Relaxed structures: amorphous SiO2/HfO2 with an oxide layer of 50% Th and 50% Ti

Each slab has the added oxide between SiO2 below and HfO2 above. Learned potentials melted, quenched and relaxed it. DFT then relaxed only its middle, for up to 12 steps.

A slab (Hf24O112Si24Th4Ti4), relaxed in r2SCAN:
168
Lattice="10.5 0 0 0 10.5 0 0 0 30" pbc="T T F"
O 2.996 5.014 5.319
O 5.366 3.873 5.72
O 5.246 6.572 5.66
Si 4.455 5.193 6.022
O 0.257 4.085 6.284
O 7.318 8.254 6.255
Si 1.819 4.564 6.387
O 7.016 1.911 6.459
O 10.146 8.079 6.609
Si 5.887 7.631 6.745
O 3.101 0.407 6.84
O 2.465 3.141 6.908
Si 5.922 2.995 6.98
O 4.772 8.794 6.998
O 1.563 6.036 7.05
Si 8.675 8.676 7.092
O 8.685 10.321 7.141
O 2.119 8.527 7.426
Si 8.118 1.306 7.493
Si 0.922 7.451 7.489
Si 3.167 1.871 7.588
O 9.255 2.443 7.604
Si 3.418 9.474 7.573
O 4.739 2.2 7.736
Si 10.026 3.853 7.737
O 4.248 5.209 7.68
O 6.521 4.073 8.071
O 9.201 5.213 8.137
O 6.17 6.789 8.118
O 8.483 7.932 8.518
Si 5.619 5.339 8.59
O 7.323 1.287 8.907
O 0.644 3.569 8.891
O 2.486 1.594 9.044
Si 9.276 6.598 9.036
O 0.328 7.123 8.983
O 3.622 9.763 9.176
Si 3.455 0.611 10.015
O 5.07 5.404 10.074
Si 6.604 1.351 10.334
O 5.009 0.911 10.443
O 8.467 6.204 10.377
Si 1.03 3.961 10.498
O 6.525 2.934 10.624
O 2.486 4.778 10.76
O 7.595 0.498 11.299
O 1.178 2.572 11.274
O 10.259 4.675 11.284
Si 3.982 5.322 11.276
O 2.636 0.442 11.413
O 10.37 0.305 11.633
Si 8.816 5.356 11.723
Si 1.231 1.14 11.99
O 3.954 6.767 12.026
Si 6.226 3.467 12.122
Si 8.847 0.153 12.291
O 4.826 4.336 12.282
O 7.605 4.394 12.3
O 6.503 7.569 12.6
O 8.652 9.11 12.739
O 8.96 6.489 12.873
O 5.806 2.149 12.958
Si 4.95 7.505 13.134
Si 7.98 7.744 13.274
O 4.424 9.01 13.446
O 8.864 1.176 13.532
O 1.593 1.308 13.556
Th 4.309 0.721 13.804
O 5.016 6.496 14.43
O 7.852 7.7 14.901
O 0.311 9.704 15.029
O 5.944 0.543 15.155
Th 10.278 1.448 15.179
O 3.992 3.489 15.201
O 6.78 3.474 15.191
O 0.597 3.932 15.337
O 0.201 6.884 15.26
Hf 5.41 4.87 15.454
Si 0.555 8.4 15.88
Si 0.51 5.407 15.969
O 3.166 0.748 16.081
Ti 6.761 1.867 16.071
O 2.123 8.36 16.431
O 8.465 1.491 16.504
O 1.987 5.578 16.622
Th 2.719 3.215 16.892
Th 8.219 7.004 16.919
O 6.696 5.355 17.129
O 4.269 5.488 17.118
O 0.846 1.8 17.245
O 9.941 5.426 17.22
O 10.105 8.485 17.22
Ti 3.058 9.976 17.305
O 5.474 1.984 17.445
O 4.312 8.576 17.422
Ti 3.093 6.946 17.478
O 1.694 10.054 18.618
O 6.78 7.474 18.712
O 1.608 7.013 18.79
O 4.067 0.152 18.916
O 3.995 3.604 18.917
O 1.393 3.704 18.91
Hf 5.514 5.183 18.868
O 6.579 0.074 19.019
O 9.572 0.063 19.124
Hf 0.064 1.906 19.098
O 9.343 3.55 19.091
O 6.495 3.426 19.158
O 4.154 6.896 19.159
O 9.393 7.038 19.166
Ti 5.534 1.755 19.291
Hf 0.052 5.252 19.325
Hf 0.137 8.79 19.27
Hf 5.415 8.909 19.293
O 1.584 1.692 20.435
Hf 2.745 0.016 20.513
Hf 8.034 0.085 20.548
Hf 2.79 3.581 20.538
O 6.85 5.45 20.46
Hf 7.94 3.537 20.577
Hf 2.738 6.968 20.624
Hf 7.93 7.143 20.59
O 6.836 1.744 20.793
O 1.528 5.335 20.784
O 1.576 8.755 20.773
O 4.126 1.8 20.911
O 6.822 8.837 20.852
O 4.131 8.85 20.925
O 9.343 1.828 20.989
O 4.075 5.218 21.026
O 9.341 5.268 21.011
O 9.377 8.815 20.983
O 2.958 0.058 22.667
O 8.209 0.058 22.656
O 2.959 3.537 22.665
O 8.21 3.536 22.657
O 2.971 7.047 22.662
O 8.222 7.047 22.652
O 5.498 7.046 22.85
O 0.239 0.049 22.863
O 5.487 0.049 22.862
O 0.239 3.542 22.863
O 5.488 3.542 22.862
O 0.25 7.045 22.853
Hf 9.622 1.795 23.146
Hf 4.383 5.295 23.144
Hf 9.635 5.293 23.14
Hf 4.382 8.796 23.146
Hf 9.635 8.796 23.138
Hf 4.371 1.796 23.153
Hf 6.966 0.047 24.245
Hf 6.966 3.542 24.246
Hf 1.72 7.044 24.247
Hf 6.972 7.045 24.238
Hf 1.713 0.046 24.254
Hf 1.714 3.542 24.253
O 3.009 1.798 24.634
O 8.259 1.796 24.625
O 3.017 5.294 24.617
O 8.267 5.294 24.608
O 3.016 8.798 24.618
O 8.267 8.798 24.607
O 0.565 1.795 24.676
O 5.817 1.796 24.674
O 0.576 5.298 24.67
O 5.827 5.3 24.666
O 0.575 8.792 24.669
O 5.828 8.793 24.668

A slab (Hf24O112Si24Th4Ti4), relaxed in r2SCAN:
168
Lattice="10.5 0 0 0 10.5 0 0 0 30" pbc="T T F"
O 10.183 8.895 5.441
O 0.717 1.18 5.664
O 9.416 6.224 5.712
O 10.373 3.712 5.79
O 7.665 4.291 6.062
Si 0.645 10.102 6.136
O 4.187 0.811 6.159
O 5.076 3.48 6.204
Si 9.2 7.764 6.207
O 2.51 2.918 6.341
O 7.568 8.087 6.261
O 2.205 9.547 6.292
Si 9.216 4.729 6.366
Si 0.905 2.618 6.467
O 4.89 8.663 6.614
Si 3.995 2.358 6.733
Si 6.223 4.49 6.81
O 5.842 6.102 6.771
Si 3.746 9.859 6.832
Si 6.169 7.696 7.07
O 10.27 10.38 7.47
O 9.73 7.758 7.742
O 9.373 4.705 7.996
O 0.59 2.769 8.087
O 6.368 3.982 8.338
O 4.166 2.169 8.353
Si 9.988 9.17 8.483
O 3.679 10.112 8.453
O 6.127 0.39 8.634
O 6.428 7.874 8.693
Si 10.389 3.931 9.009
Si 4.596 0.791 9.116
O 0.977 9.071 9.104
O 8.571 9.499 9.16
Si 7.508 4.14 9.551
O 7.538 5.748 9.696
O 0.977 4.788 9.832
Si 7.174 10.131 9.801
O 9.05 3.462 9.877
Si 6.696 7.083 10.212
O 1.929 7.266 10.52
Si 1.247 8.713 10.636
O 4.426 0.884 10.677
O 6.734 3.273 10.684
O 6.542 8.885 10.768
O 5.312 6.201 10.898
O 7.557 0.749 11.019
Si 1.41 5.826 11.019
O 4.212 3.451 11.279
O 10.264 8.525 11.275
O 2.086 9.818 11.45
Si 4.355 5.054 11.646
O 7.976 7.154 11.563
Si 7.197 2.201 11.81
O 2.75 5.349 11.767
Si 4.372 1.953 11.885
O 0.069 6.038 11.946
Si 9.55 7.318 12.109
O 5.802 1.822 12.644
O 3.2 1.341 12.829
Si 2.193 0.059 12.892
O 8.067 3.002 12.894
O 4.854 4.989 13.211
Th 7.164 8.828 13.223
O 0.761 0.646 13.32
O 9.261 7.91 13.569
O 5.014 8.85 13.623
O 2.538 9.438 14.012
O 8.879 0.37 14.368
Th 7.328 4.488 14.538
O 3.473 6.896 14.483
O 6.886 6.871 14.471
Si 3.749 8.512 14.53
Si 3.987 5.34 14.596
Si 10.407 0.919 14.655
O 2.604 4.492 14.807
O 9.852 5.172 14.868
O 0.173 2.465 15.093
Ti 0.826 4.15 15.329
O 6.899 9.71 15.353
O 6.898 2.61 15.519
O 5.233 5.112 15.612
Ti 8.88 9.799 16.014
O 0.143 10.445 15.973
Ti 6.522 0.979 16.118
O 3.945 8.697 16.17
O 1.064 7.375 16.365
O 8.602 8.039 16.448
O 4.845 0.862 16.531
Hf 9.755 6.405 16.556
Th 6.167 7.289 16.584
O 7.857 5.463 16.831
O 0.68 4.772 17.004
O 8.057 0.43 17.158
Ti 2.585 7.604 17.231
O 4.1 6.471 17.441
O 6.281 9.047 18.511
O 2.346 9.052 18.46
Th 4.313 10.472 18.553
O 9.664 6.436 18.655
O 2.359 1.199 18.787
O 6.261 1.211 18.837
O 6.024 3.971 18.78
O 6.237 6.469 18.816
O 2.16 6.586 18.833
O 9.603 9.171 18.812
O 9.537 3.934 18.9
O 2.642 4.021 18.852
O 9.643 1.161 18.98
Hf 7.809 5.022 19.074
Hf 4.362 5.107 19.076
Hf 0.817 4.974 19.157
Hf 0.752 10.422 19.205
Hf 7.906 10.404 19.194
Hf 9.587 7.729 20.323
Hf 6.095 7.814 20.315
O 4.299 8.836 20.298
Hf 2.619 2.507 20.359
Hf 6.041 2.525 20.366
Hf 9.549 2.539 20.413
Hf 2.534 7.788 20.401
O 0.852 3.579 20.623
O 7.763 3.626 20.6
O 4.339 3.65 20.628
O 0.857 8.907 20.611
O 7.813 8.875 20.605
O 4.306 1.128 20.707
O 4.287 6.343 20.708
O 7.924 6.325 20.728
O 0.736 6.317 20.823
O 0.855 1.066 20.868
O 7.845 1.103 20.853
O 2.573 2.232 22.472
O 6.072 2.229 22.472
O 9.579 2.234 22.474
O 2.571 7.482 22.47
O 6.076 7.478 22.468
O 9.583 7.484 22.471
O 2.57 4.954 22.669
O 6.072 4.952 22.665
O 9.573 4.955 22.665
O 2.574 10.205 22.672
O 6.073 10.202 22.666
O 9.575 10.205 22.67
Hf 0.824 0.82 22.958
Hf 4.322 0.818 22.957
Hf 7.822 0.816 22.957
Hf 0.822 6.071 22.954
Hf 4.32 6.066 22.951
Hf 7.821 6.067 22.953
Hf 2.569 3.482 24.057
Hf 6.07 3.48 24.057
Hf 9.572 3.483 24.057
Hf 2.573 8.73 24.057
Hf 6.073 8.728 24.055
Hf 9.576 8.732 24.059
O 0.823 2.19 24.43
O 4.321 2.185 24.43
O 7.819 2.185 24.428
O 0.823 7.438 24.431
O 4.324 7.433 24.424
O 7.824 7.435 24.424
O 0.819 4.632 24.484
O 4.321 4.626 24.478
O 7.821 4.628 24.48
O 0.825 9.88 24.487
O 4.325 9.875 24.482
O 7.821 9.877 24.483

A slab (Hf24O112Si24Th4Ti4), relaxed in r2SCAN:
168
Lattice="10.5 0 0 0 10.5 0 0 0 29" pbc="T T F"
O 1.71 0.561 5.141
O 2.025 3.406 5.269
O 2.77 6.049 5.531
O 9.518 6.581 5.521
O 8.828 3.955 5.58
O 4.935 7.755 5.644
O 2.35 8.626 5.649
O 10.242 9.147 5.615
Si 1.447 2 5.862
O 10.325 1.927 5.985
Si 1.227 9.735 5.984
O 7.623 1.511 6.09
Si 3.375 7.465 6.099
Si 2.111 4.739 6.245
O 7.717 8.217 6.195
Si 9.323 7.994 6.303
Si 8.882 2.516 6.357
Si 9.522 5.212 6.363
Si 6.15 8.318 6.615
O 0.576 4.932 6.743
O 5.924 9.937 6.708
Si 6.875 0.625 7.256
O 2.175 1.933 7.319
O 3.033 4.495 7.54
O 1.116 10.161 7.574
O 8.635 5.38 7.731
O 3.365 7.484 7.725
O 9.944 7.774 7.809
O 8.842 2.826 7.954
O 5.944 7.46 7.995
O 8.086 10.448 8.101
O 5.98 1.523 8.248
Si 1.67 0.915 8.472
Si 8.258 4.146 8.706
Si 4.543 7.228 8.814
O 6.67 3.954 8.929
Si 3.479 4.478 9.081
Si 5.814 2.646 9.412
O 4.246 3.096 9.371
O 4.453 5.734 9.383
Si 10.004 7.83 9.426
Si 8.261 10.21 9.701
O 4.463 8.351 9.947
O 8.778 8.71 9.943
O 9.49 0.742 10.021
O 1.48 1.23 9.977
O 2.154 4.627 9.981
O 0.9 8.496 9.954
O 9.883 6.413 10.114
O 8.951 4.15 10.169
O 6.949 10.382 10.513
O 6.203 2.129 10.853
Si 0.153 1.007 11.071
Si 9.515 5.283 11.203
Si 4.319 8.787 11.517
Si 2.053 4.62 11.608
Si 1.183 8.702 11.559
O 2.733 8.912 11.782
O 4.939 10.217 11.824
Si 6.275 0.729 11.854
O 0.459 4.887 11.926
O 0.508 10.205 11.945
O 10.353 2.249 11.999
O 2.649 3.249 12.145
O 2.82 5.874 12.291
O 4.859 7.556 12.42
O 8.563 5.575 12.45
O 0.413 7.762 12.567
O 7.454 0.334 12.937
O 5.515 1.796 13.113
O 5.16 4.973 13.187
Si 4.177 6.275 13.164
Ti 3.783 2.351 13.344
O 8.167 3.131 13.409
Si 9.688 2.612 13.468
O 2.967 0.861 13.723
Hf 7.13 4.917 13.915
O 9.609 1.22 14.308
O 0.18 3.526 14.344
Th 10.034 9.389 14.283
O 9.008 7.49 14.419
Th 0.194 5.853 14.467
O 3.635 6.61 14.651
O 6.357 6.502 14.917
Th 7.036 1.376 14.965
O 3.626 2.918 15.08
O 1.048 7.844 15.113
O 6.388 3.717 15.42
O 8.661 5.261 15.436
O 1.031 0.238 15.511
O 8.171 9.705 15.724
O 5.118 0.68 15.846
Hf 2.947 0.956 15.78
Hf 7.724 7.403 15.994
Ti 10.463 1.734 16.131
Th 4.475 4.759 16.209
O 2.01 5.352 16.226
Hf 2.646 7.678 16.242
O 8.738 2.57 16.256
O 3.488 9.428 16.337
O 1.494 2.484 16.702
O 9.445 8.015 17.199
Hf 8.539 4.325 17.346
O 4.087 6.685 17.339
O 10.265 5.598 17.528
O 7.218 5.956 17.473
O 10.088 0.558 17.59
O 6.722 8.516 17.619
Hf 5.026 10.186 17.727
O 6.926 0.633 17.764
O 3.485 1.06 17.787
Hf 8.51 9.757 17.896
Hf 1.439 4.385 17.99
O 3.541 3.79 18.128
O 1.731 7.847 18.106
O 10.089 3.302 18.286
O 7.152 3.333 18.57
Hf 10.311 7.138 18.881
O 4.44 8.862 19.088
Hf 7.013 7.071 19.171
Hf 3.478 7.183 19.199
Hf 0.126 1.653 19.268
Ti 6.96 1.768 19.297
Ti 3.232 2.057 19.286
O 1.692 3.03 19.547
O 1.664 5.813 19.547
O 8.683 8.513 19.469
O 5.194 1.065 19.594
O 8.677 5.912 19.622
O 1.805 0.638 19.682
O 8.653 0.846 19.66
O 5.248 6.15 19.694
O 3.443 1.894 21.306
O 6.943 1.901 21.311
O 10.437 1.898 21.3
O 3.452 7.142 21.301
O 6.958 7.149 21.305
O 10.442 7.144 21.296
O 3.448 4.615 21.502
O 6.947 4.621 21.508
O 10.447 4.615 21.498
O 3.45 9.867 21.493
O 6.948 9.871 21.501
O 10.445 9.87 21.49
Hf 1.696 0.482 21.779
Hf 5.198 0.485 21.792
Hf 8.696 0.489 21.785
Hf 1.697 5.728 21.783
Hf 5.198 5.733 21.791
Hf 8.7 5.737 21.787
Hf 3.444 3.144 22.894
Hf 10.443 3.145 22.89
Hf 6.945 3.151 22.898
Hf 3.449 8.396 22.884
Hf 6.953 8.399 22.89
Hf 10.448 8.398 22.88
O 1.697 7.101 23.249
O 1.688 1.848 23.255
O 5.191 1.851 23.268
O 8.696 1.856 23.263
O 1.695 4.292 23.317
O 5.192 4.294 23.322
O 8.697 4.299 23.319
O 5.203 7.102 23.26
O 8.708 7.105 23.262
O 1.699 9.542 23.305
O 5.198 9.542 23.314
O 8.701 9.549 23.312

A slab (Hf24O112Si24Th4Ti4), relaxed in r2SCAN:
168
Lattice="10.5 0 0 0 10.5 0 0 0 30" pbc="T T F"
O 8.546 9.016 5.421
O 9.991 1.163 5.618
O 8.214 6.169 5.65
O 1.482 3.083 6.046
O 9.409 3.753 6.063
O 6.736 4.058 6.246
Si 7.879 7.685 6.184
Si 9.007 10.452 6.172
O 2.165 5.665 6.329
O 6.249 7.796 6.339
O 7.59 0.715 6.389
Si 10.462 2.546 6.407
Si 8.198 4.75 6.493
O 3.49 7.952 6.633
O 4.088 3.887 6.667
Si 2.477 4.132 6.814
O 5.176 10.099 6.855
Si 4.969 8.501 7.077
Si 2.273 7.023 7.228
Si 5.566 3.624 7.295
O 0.841 7.789 7.277
Si 6.334 0.602 7.407
O 9.816 9.944 7.497
O 5.664 2.043 7.607
O 8.616 7.689 7.622
O 10.492 2.224 7.989
Si 10.016 8.405 7.998
O 8.33 4.993 8.11
O 2.137 4.033 8.399
O 5.89 4.426 8.694
O 4.992 8.235 8.666
O 6.987 0.029 8.772
O 2.608 6.528 8.753
Si 7.31 4.896 9.374
Si 10.493 1.675 9.506
Si 3.58 7.82 9.472
O 2.425 8.962 9.503
O 10.111 8.126 9.562
O 1.25 0.682 9.677
O 9.149 0.874 9.764
Si 2.52 4.326 9.973
Si 7.748 0.244 10.153
O 7.682 3.53 10.196
O 7.406 6.129 10.445
O 1.145 4.942 10.542
Si 1.692 9.935 10.587
O 0.006 2.705 10.742
O 2.959 2.901 10.709
O 3.651 5.235 10.747
O 8.142 9.361 10.901
O 4.11 7.648 10.977
Si 9.583 8.643 10.988
O 6.843 1.165 11.087
Si 6.949 2.744 11.415
O 5.469 3.388 11.518
Si 0.202 4.09 11.522
O 0.383 9.453 11.489
O 9.352 4.928 11.673
O 2.772 10.169 11.714
Si 8.287 6.11 11.841
Si 3.59 6.416 11.878
Si 4.015 2.881 11.964
O 9.317 7.413 12.027
O 2.12 6.706 12.48
O 4.222 1.446 12.649
O 7.697 2.914 12.806
O 0.745 4.012 13.033
Si 3.074 0.403 13.109
O 7.576 5.893 13.243
O 4.559 6.175 13.172
O 3.476 3.751 13.257
O 1.792 1.105 13.775
Th 0.691 6.691 14.1
O 3.763 9.82 14.089
Ti 4.144 4.937 14.418
Th 7.944 4.098 14.588
Th 1.038 2.825 14.976
O 9.297 2.244 15.072
O 10.037 5.001 15.176
O 1.956 8.158 15.208
O 5.653 4.34 15.3
O 2.559 5.341 15.319
Si 3.286 9.068 15.423
O 9.617 7.387 15.787
O 7.855 9.993 15.785
O 3.071 2.532 16.054
O 4.552 8.326 16.103
O 2.762 10.179 16.552
Hf 8.706 1.122 16.654
Ti 8.597 8.632 16.67
O 7.853 5.223 16.878
O 7.19 2.492 16.959
O 0.947 4.195 17.034
O 9.912 9.796 17.124
O 5.319 0.419 17.185
Ti 3.703 1.368 17.208
Hf 9.834 5.691 17.231
O 0.114 1.758 17.285
Ti 2.523 5.281 17.329
Hf 6.072 4.281 17.375
O 4.375 5.417 17.619
O 1.378 6.648 17.656
Hf 5.244 9.007 17.848
O 7.131 8.331 17.897
Th 1.274 9.084 18.109
O 4.766 2.769 18.173
O 9.347 7.321 18.479
O 3.448 8.313 18.629
O 8.13 0.726 18.687
O 2.559 1.065 18.708
Hf 0.826 2.853 18.727
O 2.47 4.069 18.886
O 9.824 4.423 18.898
Hf 6.346 1.696 19.071
O 6.86 3.853 19.237
O 5.249 10.379 19.586
O 5.748 7.526 19.823
Hf 7.804 7.597 19.809
O 0.257 9.983 19.81
O 10.135 2.342 20.259
Hf 3.81 3.797 20.346
Hf 9.207 0.484 20.415
Hf 8.566 3.919 20.366
Hf 3.913 7.551 20.44
Hf 3.625 0.616 20.462
O 5.017 2.192 20.619
O 3.168 5.757 20.791
O 7.941 5.82 20.83
O 7.997 9.285 20.825
O 7.693 2.092 20.884
O 2.499 2.399 20.908
O 2.834 9.271 20.924
O 3.839 0.522 22.538
O 9.091 0.524 22.547
O 3.838 4.026 22.54
O 9.088 4.027 22.547
O 3.84 7.525 22.539
O 9.091 7.524 22.546
O 1.312 0.529 22.738
O 6.564 0.531 22.738
O 1.31 4.029 22.735
O 6.563 4.031 22.738
O 1.313 7.528 22.737
O 6.564 7.531 22.74
Hf 2.426 2.28 23.023
Hf 7.678 2.28 23.03
Hf 2.427 5.779 23.023
Hf 7.678 5.78 23.032
Hf 2.428 9.279 23.024
Hf 7.679 9.28 23.031
Hf 5.09 0.528 24.124
Hf 10.343 0.529 24.13
Hf 5.091 4.029 24.124
Hf 10.343 4.029 24.129
Hf 5.091 7.529 24.125
Hf 10.343 7.528 24.129
O 3.796 2.277 24.494
O 9.047 2.28 24.503
O 0.991 5.778 24.55
O 3.798 5.78 24.495
O 9.048 5.781 24.506
O 3.798 9.277 24.497
O 9.049 9.276 24.504
O 0.989 2.28 24.551
O 6.237 2.279 24.552
O 6.238 5.779 24.552
O 0.99 9.28 24.55
O 6.237 9.281 24.551

A slab (Hf24O112Si24Th4Ti4), relaxed in r2SCAN:
168
Lattice="10.5 0 0 0 10.5 0 0 0 30" pbc="T T F"
O 1.194 2.421 5.496
O 9.444 0.815 5.855
O 3.773 2.955 5.921
O 1.853 4.984 5.878
O 1.628 7.661 5.973
O 5.391 8.342 6.129
Si 2.246 3.444 6.213
O 3.962 6.274 6.199
O 7.312 9.922 6.154
O 5.031 0.62 6.269
Si 0.433 1.247 6.317
O 1.341 10.381 6.274
O 9.752 8.802 6.444
Si 2.404 6.354 6.568
O 6.418 5.698 6.7
Si 0.856 8.887 6.712
Si 5.823 9.786 6.743
Si 8.786 10.09 6.707
Si 4.861 2.137 6.828
O 6.269 3.005 6.84
Si 5.295 6.881 6.843
Si 6.443 4.4 7.692
O 0.125 1.775 7.821
O 2.088 3.343 7.812
O 2.34 6.485 8.197
O 1.108 8.76 8.309
O 8.699 10.322 8.322
O 4.353 1.982 8.379
O 5.27 7.155 8.445
O 5.719 9.681 8.372
O 5.158 4.375 8.688
O 7.704 4.504 8.723
Si 0.986 2.712 8.801
Si 1.553 7.498 9.211
Si 5.941 8.342 9.3
O 0.121 3.906 9.448
Si 4.728 3.001 9.541
O 7.551 8.294 9.517
Si 8.38 9.684 9.751
O 1.433 1.68 9.919
O 0.397 6.613 9.853
O 5.992 2.331 10.239
Si 7.912 4.422 10.354
O 2.533 8.11 10.354
Si 0.171 5.151 10.507
O 7.585 0.273 10.648
O 9.702 9.255 10.586
O 3.558 2.873 10.663
O 5.365 8.492 10.792
O 8.293 2.915 10.851
O 6.567 5.082 11.014
O 9.133 5.288 10.975
O 3.053 0.156 11.13
Si 2.499 1.695 11.114
Si 7.186 1.761 11.146
Si 2.63 9.17 11.574
O 1.292 4.989 11.685
O 3.961 5.329 11.652
Si 10.04 9.427 12.143
Si 5.5 5.325 12.186
O 1.16 9.046 12.328
Si 5.287 8.376 12.401
O 1.775 2.026 12.483
O 9.853 0.461 12.582
Si 2.64 5.154 12.612
O 6.767 1.764 12.693
O 3.718 8.711 12.693
O 5.609 6.83 12.868
O 9.326 8.443 13.227
O 5.738 4.346 13.423
O 6.217 9.213 13.386
O 2.526 6.461 13.597
O 2.951 3.979 13.666
Si 9.811 0.765 14.185
Ti 6.677 2.884 14.15
Ti 2.039 2.479 14.27
O 0.018 2.195 14.446
Th 0.659 7.533 14.393
O 10.229 5.582 14.521
O 8.261 3.526 14.636
O 8.318 0.55 14.717
O 3.055 1.102 14.651
Hf 7.416 9.247 14.998
O 0.188 10.087 14.956
Ti 9.966 3.983 15.277
Th 4.567 6.468 15.384
O 5.798 2.176 15.55
O 1.37 3.617 15.831
O 6.721 7.451 15.905
O 5.606 4.806 16.135
O 6.262 10.205 16.208
O 3.66 8.335 16.335
Th 4.034 0.264 16.464
O 0.639 8.019 16.487
O 2.945 5.767 16.842
O 3.621 2.553 16.949
O 8.559 9.074 16.869
Ti 0.028 9.926 16.872
O 9.521 4.262 17.011
O 1.726 0.232 17.095
Hf 5.592 3.248 17.285
O 9.486 0.893 17.483
Hf 2.309 3.933 17.617
Hf 7.415 0.297 17.941
Hf 7.391 7.476 17.865
O 7.471 2.447 18.012
Th 2.214 7.556 18.189
O 5.415 1.199 18.288
Hf 9.45 2.875 18.361
O 0.999 2.518 18.524
O 6.508 5.821 18.501
O 6.223 8.911 18.529
O 0.509 9.288 18.655
O 4.28 4.075 18.803
O 1.154 5.421 18.835
O 3.306 9.637 19.065
Hf 1.763 0.657 19.164
O 8.979 7.252 19.233
O 3.875 7.049 19.622
O 8.335 10.183 19.595
O 3.093 1.768 20.04
O 9.356 3.98 19.96
Hf 5.258 5.548 20.013
Hf 10.112 5.79 20.044
Hf 4.945 8.893 20.145
Hf 4.967 2.015 20.196
Hf 9.825 9.101 20.259
O 0.633 0.166 20.71
O 5.744 0.218 20.706
O 5.967 3.737 20.712
O 6.124 7.311 20.745
O 0.687 7.411 20.692
O 4.773 2.024 22.334
O 10.023 2.026 22.332
O 4.772 5.527 22.332
O 10.022 5.527 22.331
O 4.772 9.025 22.331
O 10.022 9.028 22.33
O 2.051 2.018 22.528
O 7.3 2.02 22.529
O 2.05 5.517 22.528
O 7.301 5.518 22.53
O 2.05 9.018 22.528
O 7.3 9.018 22.527
Hf 0.937 0.269 22.817
Hf 6.187 0.268 22.816
Hf 0.938 3.768 22.816
Hf 6.188 3.77 22.817
Hf 0.938 7.269 22.814
Hf 6.188 7.268 22.816
Hf 3.523 2.018 23.918
Hf 8.774 2.019 23.918
Hf 3.523 5.518 23.917
Hf 8.774 5.519 23.916
Hf 3.524 9.017 23.916
Hf 8.774 9.018 23.917
O 2.378 0.267 24.342
O 4.819 0.27 24.288
O 7.628 0.268 24.341
O 10.069 0.273 24.29
O 2.377 3.767 24.343
O 4.818 3.772 24.289
O 7.628 3.768 24.345
O 10.069 3.774 24.286
O 2.378 7.267 24.34
O 4.819 7.273 24.289
O 7.629 7.268 24.342
O 10.069 7.274 24.287
